Relaxed structures from a DFT study of Ru(cyclo[CH2CHCHCHCHCH])(cymene) adsorbed on Ru(0001)

They can include metastable forms and reference structures, such as a clean host or a free molecule. Learned potentials proposed many of the starting structures, and made any amorphous part.

A slab (C16H21Ru101), relaxed in rev-vdW-DF2 with the first 50 atoms held:
138
Lattice="13.5531 0 0 -6.7765 11.7373 0 0 0 25" pbc="T T F"
Ru 0 1.565 6
Ru 2.711 1.565 6
Ru 5.421 1.565 6
Ru 8.132 1.565 6
Ru 10.842 1.565 6
Ru -1.355 3.912 6
Ru 1.355 3.912 6
Ru 4.066 3.912 6
Ru 6.777 3.912 6
Ru 9.487 3.912 6
Ru -2.711 6.26 6
Ru 0 6.26 6
Ru 2.711 6.26 6
Ru 5.421 6.26 6
Ru 8.132 6.26 6
Ru -4.066 8.607 6
Ru -1.355 8.607 6
Ru 1.355 8.607 6
Ru 4.066 8.607 6
Ru 6.776 8.607 6
Ru -5.421 10.955 6
Ru -2.711 10.955 6
Ru 0 10.955 6
Ru 2.711 10.955 6
Ru 5.421 10.955 6
Ru 1.355 0.782 8.138
Ru 4.066 0.782 8.138
Ru 6.777 0.782 8.138
Ru 9.487 0.782 8.138
Ru 12.198 0.782 8.138
Ru 0 3.13 8.138
Ru 2.711 3.13 8.138
Ru 5.421 3.13 8.138
Ru 8.132 3.13 8.138
Ru 10.843 3.13 8.138
Ru -1.355 5.477 8.138
Ru 1.355 5.477 8.138
Ru 4.066 5.477 8.138
Ru 6.777 5.477 8.138
Ru 9.487 5.477 8.138
Ru -2.711 7.825 8.138
Ru 0 7.825 8.138
Ru 2.711 7.825 8.138
Ru 5.421 7.825 8.138
Ru 8.132 7.825 8.138
Ru -4.066 10.172 8.138
Ru -1.355 10.172 8.138
Ru 1.355 10.172 8.138
Ru 4.066 10.172 8.138
Ru 6.777 10.172 8.138
Ru 1.328 8.61 10.221
Ru -0.008 1.567 10.286
Ru 2.708 1.57 10.27
Ru 5.423 1.571 10.278
Ru 8.13 1.567 10.279
Ru 10.843 1.555 10.278
Ru -1.358 3.914 10.279
Ru 1.349 3.916 10.259
Ru 4.068 3.918 10.252
Ru 6.777 3.908 10.282
Ru 9.487 3.909 10.275
Ru -2.71 6.26 10.278
Ru 0.004 6.256 10.277
Ru 2.704 6.272 10.298
Ru 5.421 6.261 10.289
Ru 8.14 6.255 10.27
Ru -4.062 8.61 10.263
Ru -1.364 8.61 10.276
Ru 4.066 8.611 10.269
Ru 6.788 8.612 10.258
Ru -2.713 10.947 10.276
Ru 2.725 10.941 10.273
Ru 5.407 10.945 10.27
Ru -5.417 10.958 10.277
Ru -0.007 10.968 10.269
Ru 4.073 0.748 12.336
Ru 1.371 0.769 12.326
Ru 6.774 0.789 12.334
Ru 9.431 0.792 12.329
Ru -0.046 3.134 12.343
Ru 8.137 3.132 12.345
Ru 10.843 3.136 12.339
Ru -1.38 5.487 12.336
Ru 6.846 5.48 12.338
Ru 9.502 5.464 12.341
Ru -2.707 7.829 12.341
Ru -0.022 7.838 12.325
Ru 5.555 7.766 12.346
Ru 8.14 7.812 12.325
Ru 2.587 7.874 12.335
Ru -4.054 10.153 12.328
Ru -1.347 10.171 12.335
Ru 1.311 10.173 12.309
Ru 6.819 10.162 12.34
Ru 12.203 0.78 12.367
Ru 2.7 3.1 12.351
Ru 5.452 3.135 12.353
Ru 1.354 5.502 12.465
Ru 4.125 5.533 12.474
Ru 4.06 10.176 12.524
C 3.99 4.081 14.218
Ru 3.914 7.753 14.318
C 4.935 11.053 14.304
H 11.966 0.423 14.362
H 4.921 3.486 14.411
C 1.54 4.218 14.393
H 6.879 9.931 14.356
C 2.726 3.343 14.453
C 3.529 10.8 14.545
H 3.925 0.674 14.556
H 1.373 0.777 14.627
H 0.568 3.752 14.63
C 1.647 5.646 14.633
H 2.853 11.675 14.575
C 4.116 5.461 14.754
H 0.739 6.124 15.017
C 5.964 10.175 14.988
H 5.064 5.618 15.29
C 2.915 6.12 15.29
C 3.102 9.664 15.367
C 3.937 1.302 15.481
H 4.907 1.815 15.529
C 2.729 2.235 15.521
C 5.378 8.884 15.511
C 1.456 1.392 15.554
H 0.533 1.981 15.647
H 2.051 9.633 15.667
H 6.425 10.741 15.827
H 6.117 8.213 15.964
C 4.064 8.918 16.096
H 3.892 0.585 16.316
H 1.496 0.682 16.395
H 2.781 2.784 16.488
C 2.759 6.153 16.803
H 3.797 8.39 17.009
H 2.038 6.92 17.126
H 2.375 5.178 17.158
H 3.717 6.331 17.314

A slab (C16H21Ru101), relaxed in rev-vdW-DF2 with the first 50 atoms held:
138
Lattice="13.5531 0 0 -6.7765 11.7373 0 0 0 25" pbc="T T F"
Ru 0 1.565 6
Ru 2.711 1.565 6
Ru 5.421 1.565 6
Ru 8.132 1.565 6
Ru 10.842 1.565 6
Ru -1.355 3.912 6
Ru 1.355 3.912 6
Ru 4.066 3.912 6
Ru 6.777 3.912 6
Ru 9.487 3.912 6
Ru -2.711 6.26 6
Ru 0 6.26 6
Ru 2.711 6.26 6
Ru 5.421 6.26 6
Ru 8.132 6.26 6
Ru -4.066 8.607 6
Ru -1.355 8.607 6
Ru 1.355 8.607 6
Ru 4.066 8.607 6
Ru 6.776 8.607 6
Ru -5.421 10.955 6
Ru -2.711 10.955 6
Ru 0 10.955 6
Ru 2.711 10.955 6
Ru 5.421 10.955 6
Ru 1.355 0.782 8.138
Ru 4.066 0.782 8.138
Ru 6.777 0.782 8.138
Ru 9.487 0.782 8.138
Ru 12.198 0.782 8.138
Ru 0 3.13 8.138
Ru 2.711 3.13 8.138
Ru 5.421 3.13 8.138
Ru 8.132 3.13 8.138
Ru 10.843 3.13 8.138
Ru -1.355 5.477 8.138
Ru 1.355 5.477 8.138
Ru 4.066 5.477 8.138
Ru 6.777 5.477 8.138
Ru 9.487 5.477 8.138
Ru -2.711 7.825 8.138
Ru 0 7.825 8.138
Ru 2.711 7.825 8.138
Ru 5.421 7.825 8.138
Ru 8.132 7.825 8.138
Ru -4.066 10.172 8.138
Ru -1.355 10.172 8.138
Ru 1.355 10.172 8.138
Ru 4.066 10.172 8.138
Ru 6.777 10.172 8.138
Ru 5.435 10.964 10.236
Ru 0.003 1.571 10.274
Ru 2.712 1.564 10.277
Ru 5.412 1.572 10.272
Ru 8.138 1.559 10.278
Ru 10.85 1.571 10.265
Ru -1.353 3.916 10.282
Ru 1.353 3.913 10.264
Ru 4.072 3.907 10.27
Ru 6.782 3.907 10.274
Ru 9.492 3.912 10.263
Ru -2.712 6.26 10.272
Ru -0.002 6.26 10.277
Ru 2.706 6.258 10.261
Ru 5.425 6.271 10.258
Ru 8.125 6.261 10.277
Ru -4.067 8.605 10.279
Ru -1.353 8.608 10.273
Ru 1.366 8.621 10.298
Ru 4.06 8.613 10.283
Ru 6.754 8.602 10.283
Ru 0.012 10.95 10.279
Ru 2.711 10.95 10.271
Ru -5.413 10.954 10.277
Ru -2.707 10.953 10.279
Ru 1.358 0.782 12.337
Ru 4.046 0.795 12.338
Ru 6.75 0.788 12.348
Ru 12.224 0.785 12.326
Ru 0.008 3.136 12.342
Ru 2.703 3.117 12.328
Ru 5.421 3.09 12.326
Ru 8.126 3.168 12.322
Ru 10.848 3.159 12.331
Ru -1.361 5.477 12.339
Ru 1.345 5.479 12.323
Ru 4.042 5.457 12.333
Ru 9.503 5.472 12.334
Ru -2.72 7.806 12.332
Ru -0.019 7.797 12.344
Ru 8.169 7.865 12.336
Ru -4.068 10.176 12.339
Ru -1.387 10.153 12.336
Ru 6.795 10.203 12.326
Ru 4.116 10.266 12.337
Ru 9.51 0.8 12.37
Ru 6.788 5.451 12.364
Ru 2.637 7.776 12.369
Ru 5.45 7.826 12.511
Ru 1.367 10.143 12.578
H 3.771 5.292 14.213
C 5.745 6.461 14.21
H 6.813 0.544 14.302
H 6.599 5.686 14.279
C 1.029 11.709 14.267
Ru 3.58 9.026 14.426
H -1.205 10.118 14.39
C 8.972 0.816 14.532
H 8.795 1.894 14.648
C 6.217 7.781 14.572
H 7.313 7.933 14.597
H -0.025 7.788 14.679
C 0.916 10.363 14.803
C 4.47 5.949 14.852
H 12.132 0.858 15.031
C -0.469 9.873 15.216
C 10.068 0.283 15.26
H 11.042 2.208 15.395
C 3.629 7.039 15.477
H -1.593 8.034 15.498
C -0.547 8.372 15.468
C 5.447 8.621 15.489
C 11.235 1.148 15.617
H 4.744 5.191 15.619
C 2.031 9.876 15.623
C 3.198 10.717 15.805
H 2.669 6.694 15.875
H 5.957 9.497 15.901
H 5.732 -0.001 16.223
C 4.312 8.076 16.175
H -0.072 8.098 16.424
H 1.766 9.198 16.441
C -0.987 10.658 16.432
H 11.5 1.034 16.68
H -1.995 10.312 16.707
H 3.86 10.524 16.654
H 3.95 8.498 17.116
H -0.321 10.509 17.298

A slab (C16H21Ru101), relaxed in rev-vdW-DF2 with the first 50 atoms held:
138
Lattice="13.5531 0 0 -6.7765 11.7373 0 0 0 25" pbc="T T F"
Ru 0 1.565 6
Ru 2.711 1.565 6
Ru 5.421 1.565 6
Ru 8.132 1.565 6
Ru 10.842 1.565 6
Ru -1.355 3.912 6
Ru 1.355 3.912 6
Ru 4.066 3.912 6
Ru 6.777 3.912 6
Ru 9.487 3.912 6
Ru -2.711 6.26 6
Ru 0 6.26 6
Ru 2.711 6.26 6
Ru 5.421 6.26 6
Ru 8.132 6.26 6
Ru -4.066 8.607 6
Ru -1.355 8.607 6
Ru 1.355 8.607 6
Ru 4.066 8.607 6
Ru 6.776 8.607 6
Ru -5.421 10.955 6
Ru -2.711 10.955 6
Ru 0 10.955 6
Ru 2.711 10.955 6
Ru 5.421 10.955 6
Ru 1.355 0.782 8.138
Ru 4.066 0.782 8.138
Ru 6.777 0.782 8.138
Ru 9.487 0.782 8.138
Ru 12.198 0.782 8.138
Ru 0 3.13 8.138
Ru 2.711 3.13 8.138
Ru 5.421 3.13 8.138
Ru 8.132 3.13 8.138
Ru 10.843 3.13 8.138
Ru -1.355 5.477 8.138
Ru 1.355 5.477 8.138
Ru 4.066 5.477 8.138
Ru 6.777 5.477 8.138
Ru 9.487 5.477 8.138
Ru -2.711 7.825 8.138
Ru 0 7.825 8.138
Ru 2.711 7.825 8.138
Ru 5.421 7.825 8.138
Ru 8.132 7.825 8.138
Ru -4.066 10.172 8.138
Ru -1.355 10.172 8.138
Ru 1.355 10.172 8.138
Ru 4.066 10.172 8.138
Ru 6.777 10.172 8.138
Ru 2.72 1.571 10.243
Ru -0.006 1.555 10.279
Ru 5.421 1.559 10.262
Ru 8.131 1.568 10.281
Ru 10.852 1.553 10.279
Ru -1.356 3.905 10.271
Ru 1.351 3.917 10.278
Ru 4.066 3.918 10.266
Ru 6.782 3.916 10.278
Ru 9.493 3.91 10.279
Ru -2.711 6.266 10.276
Ru 0.001 6.262 10.273
Ru 2.71 6.262 10.279
Ru 5.42 6.259 10.275
Ru 8.132 6.255 10.277
Ru -4.074 8.629 10.296
Ru -1.356 8.604 10.277
Ru 1.355 8.606 10.264
Ru 4.065 8.594 10.273
Ru 6.773 8.599 10.252
Ru -5.438 10.957 10.278
Ru -2.724 10.951 10.262
Ru 0.01 10.955 10.272
Ru 2.702 10.954 10.268
Ru 5.432 10.954 10.271
Ru 6.805 0.803 12.327
Ru 2.707 3.14 12.321
Ru 5.425 3.146 12.324
Ru 8.126 3.142 12.336
Ru 0.017 3.165 12.33
Ru 10.83 3.172 12.329
Ru -1.345 5.477 12.339
Ru 1.353 5.472 12.342
Ru 4.067 5.474 12.347
Ru 6.77 5.466 12.339
Ru 9.488 5.479 12.339
Ru -2.717 7.77 12.331
Ru 0.009 7.815 12.338
Ru 2.697 7.809 12.334
Ru 5.432 7.806 12.329
Ru 8.118 7.79 12.338
Ru 4.057 10.14 12.334
Ru 1.321 10.15 12.328
Ru 4.056 0.794 12.358
Ru 9.48 0.778 12.365
Ru 1.364 0.868 12.351
Ru 6.73 10.113 12.365
Ru -1.315 10.153 12.355
Ru 12.224 0.799 12.543
Ru -4.098 10.143 12.482
C 10.869 0.37 14.232
H 3.972 9.806 14.181
C -2.64 10.736 14.178
H 9.795 0.768 14.31
H -1.562 10.34 14.28
C 3.981 0.431 14.474
Ru -6.088 11.392 14.505
C 11.829 1.395 14.609
H 11.459 2.434 14.65
C -3.632 9.767 14.609
H -3.283 8.725 14.661
H 6.114 0.809 14.795
C 4.236 10.726 14.832
C 2.669 0.743 15.135
H 7.282 7.994 15.104
C 5.134 1.076 15.239
H 5.055 2.174 15.233
H 2.531 1.8 15.387
H 8.87 7.251 15.4
C 12.92 1.084 15.533
C 5.58 10.472 15.463
C -4.608 10.142 15.64
H 3.432 10.589 15.589
C 8.03 7.776 15.885
H 5.699 9.461 15.864
H -0.119 1.932 15.995
C -4.616 11.513 16.052
C 6.164 11.547 16.185
H 5.137 0.731 16.293
H 7.582 7.07 16.601
C -5.062 9.051 16.596
H 1.77 0.063 17.031
H -3.051 8.332 17.064
H 7.641 9.448 17.178
H 6.632 11.414 17.16
C -3.93 8.735 17.591
H -3.615 9.635 18.14
H -4.26 7.981 18.321

A slab (C16H21Ru101), relaxed in rev-vdW-DF2 with the first 50 atoms held:
138
Lattice="13.5531 0 0 -6.7765 11.7373 0 0 0 25" pbc="T T F"
Ru 0 1.565 6
Ru 2.711 1.565 6
Ru 5.421 1.565 6
Ru 8.132 1.565 6
Ru 10.842 1.565 6
Ru -1.355 3.912 6
Ru 1.355 3.912 6
Ru 4.066 3.912 6
Ru 6.777 3.912 6
Ru 9.487 3.912 6
Ru -2.711 6.26 6
Ru 0 6.26 6
Ru 2.711 6.26 6
Ru 5.421 6.26 6
Ru 8.132 6.26 6
Ru -4.066 8.607 6
Ru -1.355 8.607 6
Ru 1.355 8.607 6
Ru 4.066 8.607 6
Ru 6.776 8.607 6
Ru -5.421 10.955 6
Ru -2.711 10.955 6
Ru 0 10.955 6
Ru 2.711 10.955 6
Ru 5.421 10.955 6
Ru 1.355 0.782 8.138
Ru 4.066 0.782 8.138
Ru 6.777 0.782 8.138
Ru 9.487 0.782 8.138
Ru 12.198 0.782 8.138
Ru 0 3.13 8.138
Ru 2.711 3.13 8.138
Ru 5.421 3.13 8.138
Ru 8.132 3.13 8.138
Ru 10.843 3.13 8.138
Ru -1.355 5.477 8.138
Ru 1.355 5.477 8.138
Ru 4.066 5.477 8.138
Ru 6.777 5.477 8.138
Ru 9.487 5.477 8.138
Ru -2.711 7.825 8.138
Ru 0 7.825 8.138
Ru 2.711 7.825 8.138
Ru 5.421 7.825 8.138
Ru 8.132 7.825 8.138
Ru -4.066 10.172 8.138
Ru -1.355 10.172 8.138
Ru 1.355 10.172 8.138
Ru 4.066 10.172 8.138
Ru 6.777 10.172 8.138
Ru 1.35 3.913 10.25
Ru 1.334 8.615 10.232
Ru 6.784 8.611 10.248
Ru -0.009 1.561 10.292
Ru 2.706 1.571 10.277
Ru 5.423 1.569 10.277
Ru 8.133 1.565 10.278
Ru 10.845 1.556 10.278
Ru -1.359 3.911 10.278
Ru 4.06 3.922 10.263
Ru 6.776 3.912 10.276
Ru 9.489 3.908 10.273
Ru -2.711 6.259 10.277
Ru -0.002 6.26 10.273
Ru 2.711 6.268 10.288
Ru 5.422 6.261 10.272
Ru 8.139 6.255 10.272
Ru -4.063 8.609 10.266
Ru -1.364 8.611 10.278
Ru 4.062 8.606 10.279
Ru -2.712 10.948 10.281
Ru 2.723 10.94 10.283
Ru -5.415 10.96 10.277
Ru -0.006 10.964 10.271
Ru 5.413 10.951 10.261
Ru 1.368 0.767 12.332
Ru 4.073 0.765 12.343
Ru 6.789 0.78 12.335
Ru 9.441 0.802 12.327
Ru -0.034 3.122 12.347
Ru 5.451 3.136 12.321
Ru 8.138 3.131 12.344
Ru 10.842 3.133 12.34
Ru -1.396 5.492 12.33
Ru 6.819 5.465 12.34
Ru 9.487 5.465 12.34
Ru 5.517 7.747 12.343
Ru -2.711 7.826 12.343
Ru -0.014 7.843 12.322
Ru 2.619 7.838 12.348
Ru 8.135 7.81 12.32
Ru -4.053 10.153 12.33
Ru -1.354 10.17 12.34
Ru 1.319 10.175 12.321
Ru 6.804 10.159 12.336
Ru 12.195 0.779 12.366
Ru 2.724 3.135 12.364
Ru 1.336 5.508 12.401
Ru 4.088 5.514 12.513
Ru 4.039 10.158 12.509
C 1.492 4.164 14.291
H 6.995 9.88 14.255
C 4.976 10.928 14.326
H 11.958 0.298 14.408
Ru 3.999 7.6 14.373
H 3.946 0.768 14.513
H 0.591 3.538 14.479
C 2.807 3.533 14.469
C 3.909 4.568 14.514
C 1.308 5.586 14.573
C 3.61 10.579 14.646
H 1.418 1.04 14.708
H 4.89 4.122 14.746
H 2.875 11.396 14.688
H 0.276 5.875 14.81
C 6.076 10.069 14.913
H 5.064 2.045 15.116
C 4.134 1.504 15.339
C 3.639 5.731 15.407
C 2.315 6.253 15.422
C 5.588 8.732 15.432
C 2.917 2.407 15.52
C 3.298 9.429 15.497
C 1.669 1.537 15.673
H 6.559 10.634 15.742
H 6.389 8.07 15.777
H 2.282 9.387 15.895
H 0.782 2.101 15.996
C 4.347 8.713 16.148
H 4.304 0.88 16.231
H 4.248 5.818 16.319
H 1.852 0.736 16.405
H 0.938 7.64 16.357
H 3.058 2.946 16.483
C 1.697 6.893 16.64
H 4.2 8.161 17.077
H 1.172 6.116 17.224
H 2.426 7.364 17.308

A slab (C16H21Ru101), relaxed in rev-vdW-DF2 with the first 50 atoms held:
138
Lattice="13.5531 0 0 -6.7765 11.7373 0 0 0 25" pbc="T T F"
Ru 0 1.565 6
Ru 2.711 1.565 6
Ru 5.421 1.565 6
Ru 8.132 1.565 6
Ru 10.842 1.565 6
Ru -1.355 3.912 6
Ru 1.355 3.912 6
Ru 4.066 3.912 6
Ru 6.777 3.912 6
Ru 9.487 3.912 6
Ru -2.711 6.26 6
Ru 0 6.26 6
Ru 2.711 6.26 6
Ru 5.421 6.26 6
Ru 8.132 6.26 6
Ru -4.066 8.607 6
Ru -1.355 8.607 6
Ru 1.355 8.607 6
Ru 4.066 8.607 6
Ru 6.776 8.607 6
Ru -5.421 10.955 6
Ru -2.711 10.955 6
Ru 0 10.955 6
Ru 2.711 10.955 6
Ru 5.421 10.955 6
Ru 1.355 0.782 8.138
Ru 4.066 0.782 8.138
Ru 6.777 0.782 8.138
Ru 9.487 0.782 8.138
Ru 12.198 0.782 8.138
Ru 0 3.13 8.138
Ru 2.711 3.13 8.138
Ru 5.421 3.13 8.138
Ru 8.132 3.13 8.138
Ru 10.843 3.13 8.138
Ru -1.355 5.477 8.138
Ru 1.355 5.477 8.138
Ru 4.066 5.477 8.138
Ru 6.777 5.477 8.138
Ru 9.487 5.477 8.138
Ru -2.711 7.825 8.138
Ru 0 7.825 8.138
Ru 2.711 7.825 8.138
Ru 5.421 7.825 8.138
Ru 8.132 7.825 8.138
Ru -4.066 10.172 8.138
Ru -1.355 10.172 8.138
Ru 1.355 10.172 8.138
Ru 4.066 10.172 8.138
Ru 6.777 10.172 8.138
Ru 5.427 6.263 10.248
Ru -5.443 10.97 10.248
Ru -0.006 1.581 10.263
Ru 2.711 1.577 10.274
Ru 5.428 1.565 10.289
Ru 8.127 1.556 10.281
Ru 10.844 1.567 10.282
Ru -1.351 3.902 10.264
Ru 1.354 3.912 10.271
Ru 4.07 3.918 10.284
Ru 6.779 3.919 10.262
Ru 9.488 3.906 10.273
Ru -2.706 6.242 10.252
Ru 0.007 6.255 10.269
Ru 2.718 6.265 10.274
Ru 8.137 6.276 10.263
Ru -4.053 8.62 10.278
Ru -1.355 8.595 10.279
Ru 1.359 8.608 10.28
Ru 4.072 8.611 10.267
Ru 6.791 8.592 10.299
Ru -2.718 10.965 10.283
Ru -0.006 10.954 10.259
Ru 2.698 10.962 10.286
Ru 5.415 10.954 10.272
Ru 1.342 0.816 12.331
Ru 9.532 0.808 12.348
Ru 12.197 0.79 12.336
Ru 0.004 3.137 12.343
Ru 2.715 3.147 12.337
Ru 8.144 3.144 12.324
Ru 10.854 3.127 12.335
Ru 5.414 3.168 12.33
Ru 9.525 5.445 12.328
Ru -1.353 5.462 12.329
Ru 1.375 5.479 12.332
Ru 4.041 5.473 12.336
Ru 0.031 7.763 12.337
Ru 2.718 7.817 12.32
Ru 4.069 10.191 12.322
Ru 6.768 10.215 12.323
Ru 4.032 0.834 12.361
Ru 6.775 0.828 12.432
Ru 6.782 5.491 12.368
Ru -2.569 7.676 12.361
Ru -1.408 10.132 12.435
Ru 1.36 10.147 12.384
Ru -4.151 10.386 12.352
Ru 8.191 7.842 12.472
Ru 5.402 7.87 12.451
Ru -3.474 8.995 14.144
C -1.374 11.686 14.352
C 6.644 5.926 14.487
C 7.943 6.568 14.45
C 5.467 6.788 14.485
C 1.08 11.715 14.463
H 4.459 0.469 14.609
C 6.626 0.724 14.568
H 8.291 3.025 14.641
C 8.105 8.008 14.615
C 5.587 8.207 14.608
C -1.399 10.232 14.561
C 1.101 10.269 14.551
H 8.791 0.485 14.74
H 8.814 5.934 14.678
H 4.506 6.309 14.72
C -0.134 9.535 14.664
H 6.98 9.858 14.816
H 5.785 2.655 14.951
H 6.56 4.955 14.979
H 4.698 8.741 14.961
H 1.994 9.803 14.98
H -0.98 7.583 15.137
H 0.804 7.623 15.118
C 6.892 8.79 15.112
H -2.207 9.853 15.31
C 6.521 1.975 15.441
H -4.554 8.199 15.387
C -0.099 8.201 15.365
C 7.839 2.72 15.611
H 8.59 2.107 16.134
H 7.692 3.635 16.205
H 6.88 8.794 16.225
H -0.088 8.394 16.456
H 4.974 1.124 16.754
C 5.964 1.596 16.826
H 6.644 0.891 17.333
H 5.867 2.49 17.459
